Relaxed crystal structures

NaVO3 (R3m), relaxed in r2SCAN:
{"group": "R3m", "cell": {"a": 5.309, "c": 6.674}, "sites": [["Na", "3a", 0, 0, 0.038], ["V", "3a", 0, 0, 0.5468], ["O", "9b", 0.5012, 0.4988, -0.0072]]}
